Relaxed point defects in Bi12SnO20 (I23)

Each is one defect in a periodic cell, named by the atoms that it adds and removes. Nearby atoms may have rearranged, and its site needn't be the most stable one. Unless it was free, the lattice is the bulk crystal's, which may come from another functional.

Ni in place of one Bi atom (Bi23NiO40Sn2, charge -1, atomic moments summing to 1.9 μB), loosely relaxed in r2SCAN:
66
Lattice="0 0 -10.2597 0 10.2597 0 10.2597 0 0" pbc="T T T"
O 6.431 2.614 -10.156
Bi 8.467 6.942 -10.15
O 3.774 7.648 -10.156
Bi 1.719 3.24 -9.929
O 8.896 1.099 -9.352
O 1.106 9.156 -9.086
O 2.538 5.039 -8.867
O 7.715 5.288 -8.896
Bi 6.946 10.104 -8.526
Bi 3.209 0.235 -8.381
Bi 5.244 3.341 -8.387
Bi 4.989 6.938 -8.406
O 8.377 8.398 -8.413
O 1.858 1.96 -8.15
O 10.177 3.824 -7.793
O 4.996 1.392 -7.676
O 0.134 6.596 -7.682
O 5.256 8.872 -7.701
O 7.086 3.21 -7.115
O 3.206 7.076 -7.061
Bi 8.501 4.95 -6.99
Bi 10.093 8.564 -7.003
Bi 1.81 5.365 -6.928
Ni 0.4 2.313 -6.756
O 7.672 0.074 -6.568
O 2.648 10.142 -6.409
O 3.977 3.988 -6.235
O 6.247 6.275 -6.248
Bi 7.07 1.816 -5.386
O 8.892 7.735 -5.287
O 9.077 2.439 -5.228
Bi 3.34 8.386 -5.242
O 1.383 2.416 -5.137
Sn 5.144 5.105 -5.109
O 1.38 7.697 -5.038
Bi 6.931 8.387 -5.027
Bi 3.365 1.791 -4.933
O 4.007 6.242 -3.96
O 6.279 3.988 -3.948
O 7.664 10.146 -3.821
O 2.611 0.086 -3.713
Bi 10.156 1.79 -3.377
Bi 1.843 4.953 -3.304
Bi 8.384 5.255 -3.328
Bi 0.151 8.427 -3.297
O 7.074 7.072 -3.216
O 3.158 3.15 -3.143
O 0.09 3.745 -2.654
O 10.144 6.467 -2.625
O 5.181 1.34 -2.467
O 5.022 8.882 -2.522
O 8.256 1.993 -2.048
Bi 6.994 0.167 -1.861
O 1.938 8.293 -1.943
Bi 4.914 3.303 -1.771
Bi 5.306 6.92 -1.85
Bi 3.293 10.069 -1.754
O 7.715 5.052 -1.364
O 2.513 5.231 -1.347
O 9.179 9.087 -1.225
O 1.152 1.142 -1.074
Bi 8.422 3.198 -0.184
Bi 1.817 6.942 -0.156
O 6.517 7.674 -0.123
O 3.71 2.59 -0.004
Sn 10.224 10.24 -0.009

Ni in place of one Bi atom (Bi23NiO40Sn2, charge +1), loosely relaxed in r2SCAN:
66
Lattice="0 0 -10.2597 0 10.2597 0 10.2597 0 0" pbc="T T T"
O 6.452 2.58 -10.225
Bi 1.766 3.395 -10.194
Bi 8.447 7.178 -10.056
O 3.744 7.661 -10.088
Sn 0.079 0.278 -9.807
O 1.146 8.988 -9.154
O 7.79 5.249 -8.944
O 2.655 4.798 -8.786
O 1.418 1.584 -8.625
Bi 5.18 3.301 -8.486
Bi 3.299 10.238 -8.514
Bi 4.941 6.889 -8.39
Bi 6.997 10.026 -8.394
O 9.228 1.075 -8.291
O 8.217 8.227 -8.118
O 10.221 3.678 -7.805
O 5.139 8.906 -7.802
O 4.769 1.41 -7.715
O 0.055 6.368 -7.593
Ni 0.225 1.998 -7.204
O 7.019 3.158 -7.143
Bi 8.412 4.948 -6.977
O 3.215 6.983 -6.995
Bi 1.849 5.021 -6.873
Bi 10.147 8.342 -6.902
O 2.619 10.055 -6.549
O 4.065 3.993 -6.303
O 6.39 6.227 -6.271
O 7.302 10.222 -6.348
O 1.593 2.66 -6.143
O 9.41 2.119 -5.645
Bi 7.316 1.857 -5.377
Bi 3.321 1.767 -5.288
Bi 3.356 8.335 -5.292
Sn 5.201 5.109 -5.147
O 8.942 7.752 -5.101
O 1.358 7.726 -4.966
Bi 6.959 8.441 -4.818
O 4.056 6.267 -4.016
O 6.324 4.058 -3.924
O 2.468 0.208 -3.831
O 7.807 10.111 -3.659
O 3.135 3.225 -3.413
Bi 1.902 5.052 -3.334
Bi 8.447 5.388 -3.262
Bi 0.205 8.491 -3.308
Bi 10.177 1.772 -3.071
O 7.156 7.154 -2.971
O 0.162 3.809 -2.677
O 5.166 1.37 -2.634
O 10.149 6.587 -2.468
O 5.008 8.931 -2.544
O 8.292 2.07 -2.043
Bi 4.871 3.34 -1.994
O 2.028 8.299 -1.986
Bi 3.333 10.212 -1.93
Bi 6.988 0.286 -1.762
Bi 5.276 6.996 -1.771
O 2.585 5.205 -1.357
O 7.752 5.078 -1.309
O 0.884 1.219 -1.133
O 8.866 9.545 -0.472
O 3.662 2.548 -0.194
Bi 1.772 7.072 -0.212
Bi 8.356 3.43 -0.116
O 6.445 7.738 -0.021

Ni in place of one Bi atom (Bi23NiO40Sn2, charge +3, atomic moments summing to 1.9 μB), loosely relaxed in r2SCAN:
66
Lattice="0 0 -10.2597 0 10.2597 0 10.2597 0 0" pbc="T T T"
Bi 8.37 3.447 -10.205
O 3.836 7.668 -10.197
Sn 0.182 0.159 -10.051
Bi 8.506 7.146 -10.028
O 6.505 2.558 -9.925
O 1.3 8.984 -9.253
O 2.537 4.803 -8.869
O 1.455 1.498 -8.778
O 7.662 5.289 -8.834
O 9.251 1.078 -8.698
Bi 3.315 10.248 -8.643
Bi 5.005 3.403 -8.536
Bi 5.043 6.999 -8.545
Bi 7.07 10.108 -8.324
O 8.274 8.323 -8.151
O 5.155 8.973 -7.824
O 0.052 6.443 -7.666
O 4.498 1.589 -7.56
Ni 0.191 1.883 -7.532
O 3.192 7.015 -7.145
Bi 1.908 5.292 -6.942
Bi 10.215 8.399 -6.911
Bi 8.142 5.142 -6.812
O 2.624 10.045 -6.663
O 8.989 2.334 -6.633
O 6.472 3.639 -6.594
O 7.364 0.093 -6.292
O 1.303 2.655 -6.349
O 3.758 4.103 -6.209
O 6.459 6.344 -6.132
Bi 3.142 1.796 -5.618
Bi 3.416 8.387 -5.357
O 8.912 2.598 -5.256
Sn 5.275 4.956 -5.232
O 1.43 7.705 -5.055
O 9.007 7.785 -5.15
Bi 6.792 1.828 -5.01
Bi 7.03 8.474 -4.792
O 2.713 0.03 -4.029
O 4.191 6.158 -4.041
O 6.32 3.957 -3.849
O 7.792 0.036 -3.655
Bi 2.088 4.978 -3.399
O 3.235 3.141 -3.316
Bi 0.302 8.454 -3.336
Bi 8.607 5.354 -3.173
Bi 10.158 1.771 -3.014
O 7.315 7.168 -2.972
O 5.396 1.386 -2.638
O 0.265 3.792 -2.619
O 5.177 8.919 -2.61
O 0.027 6.555 -2.484
O 2.149 8.287 -2.064
Bi 3.457 10.175 -2.083
Bi 4.97 3.343 -2.006
Bi 5.401 6.96 -1.876
O 8.424 2.006 -1.76
Bi 7.085 0.2 -1.667
O 2.688 5.163 -1.388
O 1.065 1.134 -1.301
O 7.823 5.059 -1.246
O 9.092 9.326 -0.781
Bi 1.849 7.069 -0.289
O 3.75 2.555 -0.117
Bi 1.842 3.404 -0.126
O 6.508 7.729 -0.043

Ni in place of one Bi atom (Bi23NiO40Sn2, charge -3), loosely relaxed in r2SCAN:
66
Lattice="0 0 -10.2597 0 10.2597 0 10.2597 0 0" pbc="T T T"
O 3.822 7.628 -10.166
O 6.477 2.574 -10.1
Bi 8.45 6.834 -10.079
Bi 1.764 3.226 -9.932
O 8.892 1.027 -9.423
O 1.124 9.111 -9.086
O 2.554 5.049 -8.857
O 7.63 5.229 -8.88
Bi 3.225 0.239 -8.419
Bi 5.28 3.328 -8.392
Bi 5.033 6.948 -8.356
O 8.392 8.385 -8.38
Bi 7.003 10.138 -8.448
O 9.946 3.647 -8.329
O 2.008 1.995 -8.182
O 4.994 1.374 -7.671
O 0.125 6.496 -7.651
O 5.363 8.872 -7.646
O 3.229 7.237 -7.149
O 7.038 3.14 -7.041
Bi 8.656 4.739 -6.988
Bi 10.139 8.484 -6.995
Ni 0.597 3.099 -6.826
Bi 1.877 5.301 -6.836
O 7.711 0.124 -6.485
O 2.639 10.153 -6.438
O 4.009 4.011 -6.223
O 6.203 6.337 -6.208
Bi 6.887 1.793 -5.286
O 8.917 7.731 -5.254
Bi 3.373 8.416 -5.295
O 1.27 2.614 -5.145
Sn 5.147 5.136 -5.075
Bi 3.209 1.838 -5.027
O 1.417 7.729 -5.025
Bi 6.949 8.384 -5.017
O 8.726 2.649 -4.853
O 3.969 6.253 -3.956
O 6.242 3.992 -3.918
O 7.667 10.127 -3.765
O 2.609 0.113 -3.742
Bi 10.042 1.821 -3.402
Bi 1.829 4.917 -3.313
Bi 8.404 5.23 -3.333
Bi 0.172 8.438 -3.284
O 7.041 7.035 -3.243
O 3.192 3.144 -3.147
O 0.08 3.739 -2.582
O 10.169 6.465 -2.644
O 5.252 1.326 -2.464
O 5.013 8.863 -2.512
O 8.279 1.917 -1.978
O 1.93 8.328 -1.898
Bi 7.026 0.125 -1.791
Bi 4.951 3.28 -1.778
Bi 5.299 6.912 -1.824
Bi 3.293 10.104 -1.782
O 7.738 5.055 -1.366
O 2.56 5.259 -1.376
O 9.192 9.05 -1.245
O 1.195 1.102 -1.043
Bi 8.484 3.174 -0.103
Bi 1.867 6.909 -0.109
O 6.543 7.656 -0.129
O 3.774 2.556 -0.04
Sn 10.253 10.184 -0.025

Ni in place of one Bi atom (Bi23NiO40Sn2, charge -2, atomic moments summing to 1 μB), loosely relaxed in r2SCAN:
66
Lattice="0 0 -10.2597 0 10.2597 0 10.2597 0 0" pbc="T T T"
O 6.457 2.596 -10.097
Bi 8.451 6.888 -10.108
O 3.798 7.639 -10.146
Bi 1.75 3.246 -10
O 8.854 1.023 -9.466
O 1.11 9.121 -9.079
O 2.534 5.035 -8.868
O 7.589 5.3 -8.874
Bi 6.976 10.127 -8.461
Bi 3.205 0.277 -8.375
Bi 5.23 3.345 -8.397
Bi 5.031 6.954 -8.381
O 8.368 8.384 -8.371
O 1.964 2.069 -8.183
O 9.885 3.61 -8.189
O 4.974 1.403 -7.656
O 0.122 6.499 -7.665
O 5.275 8.892 -7.681
Bi 8.545 4.82 -7.056
O 3.253 7.101 -7.064
O 6.988 3.207 -7.045
Bi 10.127 8.488 -6.996
Bi 1.885 5.284 -6.872
Ni 0.673 2.802 -6.846
O 7.694 0.12 -6.506
O 2.658 10.158 -6.401
O 3.964 4.042 -6.22
O 6.269 6.306 -6.226
Bi 6.973 1.831 -5.305
Bi 3.372 8.395 -5.259
O 8.919 7.734 -5.249
O 1.357 2.472 -5.124
Sn 5.16 5.14 -5.099
O 8.87 2.652 -4.996
O 1.419 7.702 -5.015
Bi 6.958 8.395 -5.011
Bi 3.309 1.792 -4.918
O 4.009 6.264 -3.954
O 6.245 3.989 -3.932
O 7.683 10.14 -3.782
O 2.629 0.082 -3.698
Bi 10.087 1.816 -3.421
Bi 1.847 4.936 -3.303
Bi 8.406 5.243 -3.317
Bi 0.174 8.437 -3.29
O 7.06 7.053 -3.228
O 3.186 3.147 -3.109
O 0.105 3.741 -2.614
O 10.178 6.462 -2.642
O 5.233 1.329 -2.466
O 5.023 8.87 -2.511
O 8.258 1.969 -2.021
O 1.934 8.318 -1.893
Bi 7.028 0.15 -1.814
Bi 4.964 3.288 -1.774
Bi 5.313 6.915 -1.834
Bi 3.308 10.076 -1.736
O 2.541 5.253 -1.353
O 7.739 5.069 -1.348
O 9.196 9.038 -1.239
O 1.192 1.113 -1.043
Bi 8.47 3.161 -0.116
Bi 1.842 6.931 -0.109
O 6.533 7.686 -0.128
O 3.747 2.574 -0.044
Sn 10.249 10.191 -0.03

Ni in place of one Bi atom (Bi23NiO40Sn2, atomic moments summing to 1 μB), loosely relaxed in r2SCAN:
66
Lattice="0 0 -10.2597 0 10.2597 0 10.2597 0 0" pbc="T T T"
O 3.655 2.573 -10.178
O 6.403 2.622 -10.162
Bi 8.455 6.939 -10.182
O 3.759 7.639 -10.183
Bi 1.688 3.304 -9.834
O 8.858 1.071 -9.428
O 1.116 9.175 -9.136
O 7.737 5.265 -8.929
O 2.515 5.078 -8.835
Bi 6.969 10.132 -8.559
Bi 4.983 6.987 -8.456
Bi 5.222 3.378 -8.386
O 8.349 8.379 -8.418
Bi 3.251 0.278 -8.311
O 1.856 2.122 -7.928
O 10.073 3.655 -7.818
O 5.158 8.957 -7.814
O 0.146 6.564 -7.689
O 5.011 1.431 -7.639
O 7.052 3.259 -7.112
Bi 8.464 4.982 -6.998
O 3.239 7.099 -7.036
Bi 10.088 8.55 -7.03
Bi 1.885 5.442 -6.86
Ni 0.466 2.475 -6.663
O 7.698 0.084 -6.598
O 2.74 10.148 -6.348
O 3.959 4.016 -6.239
O 6.298 6.245 -6.25
Bi 7.227 1.85 -5.432
O 9.246 2.57 -5.371
O 8.9 7.725 -5.31
O 1.421 2.247 -5.18
Bi 3.35 8.381 -5.168
Sn 5.161 5.095 -5.109
O 1.389 7.661 -5.054
Bi 6.94 8.381 -5.036
Bi 3.442 1.741 -4.909
O 4.01 6.222 -3.959
O 6.247 3.977 -3.907
O 7.681 10.122 -3.84
O 2.642 0.067 -3.7
Bi 10.215 1.758 -3.257
Bi 1.829 4.943 -3.265
Bi 8.372 5.23 -3.335
Bi 0.14 8.402 -3.324
O 7.069 7.062 -3.24
O 3.103 3.108 -3.141
O 0.088 3.737 -2.634
O 10.125 6.448 -2.631
O 5.006 8.859 -2.535
O 5.141 1.312 -2.45
O 8.257 1.992 -2.088
O 1.94 8.253 -1.974
Bi 6.997 0.158 -1.888
Bi 5.308 6.892 -1.869
Bi 4.852 3.269 -1.749
Bi 3.307 10.027 -1.737
O 7.692 5.052 -1.374
O 2.466 5.184 -1.294
O 9.158 9.064 -1.261
O 1.059 1.156 -1.185
Bi 8.393 3.21 -0.188
Bi 1.791 6.958 -0.151
O 6.502 7.674 -0.139
Sn 10.209 10.226 -0.056

Ni in place of one Bi atom (Bi23NiO40Sn2, charge +2, atomic moments summing to 1 μB), loosely relaxed in r2SCAN:
66
Lattice="0 0 -10.2597 0 10.2597 0 10.2597 0 0" pbc="T T T"
Bi 8.359 3.428 -10.215
O 3.832 7.646 -10.179
Sn 0.158 0.166 -10.05
O 6.488 2.57 -9.954
Bi 8.512 7.142 -10.017
O 1.265 8.983 -9.248
O 1.453 1.486 -8.778
O 2.509 4.77 -8.84
O 7.672 5.281 -8.829
O 9.215 1.117 -8.741
Bi 3.312 10.25 -8.642
Bi 4.992 3.417 -8.517
Bi 5.041 7.001 -8.514
Bi 7.069 10.15 -8.33
O 8.267 8.358 -8.162
O 5.166 8.98 -7.822
O 10.256 6.44 -7.685
O 4.506 1.583 -7.607
Ni 0.203 1.876 -7.515
O 3.191 7.026 -7.152
Bi 1.906 5.259 -6.894
Bi 10.206 8.386 -6.937
Bi 8.186 5.132 -6.818
O 2.622 10.03 -6.665
O 9.019 2.375 -6.625
O 6.491 3.633 -6.604
O 7.359 0.112 -6.299
O 1.378 2.634 -6.319
O 3.822 4.118 -6.274
O 6.495 6.339 -6.131
Bi 3.166 1.777 -5.593
Bi 3.411 8.38 -5.369
O 8.92 2.654 -5.213
Sn 5.292 4.967 -5.241
O 1.434 7.682 -5.052
O 9.012 7.796 -5.147
Bi 6.832 1.863 -5.026
Bi 7.037 8.479 -4.799
O 4.19 6.156 -4.054
O 2.628 10.257 -4.003
O 6.324 3.978 -3.846
O 7.811 0.023 -3.653
Bi 2.08 4.985 -3.382
O 3.226 3.15 -3.32
Bi 0.326 8.458 -3.338
Bi 8.604 5.36 -3.17
Bi 10.166 1.768 -3.044
O 7.31 7.178 -2.975
O 5.382 1.387 -2.632
O 0.258 3.789 -2.632
O 5.17 8.919 -2.6
O 0.032 6.556 -2.48
Bi 3.43 10.165 -2.081
Bi 4.958 3.342 -2
O 2.151 8.263 -2.041
Bi 5.404 6.959 -1.868
O 8.424 2.009 -1.784
Bi 7.078 0.198 -1.683
O 2.682 5.16 -1.37
O 1.061 1.126 -1.301
O 7.83 5.066 -1.244
O 9.085 9.326 -0.798
Bi 1.842 7.046 -0.262
O 3.737 2.545 -0.132
Bi 1.832 3.382 -0.109
O 6.51 7.722 -0.047
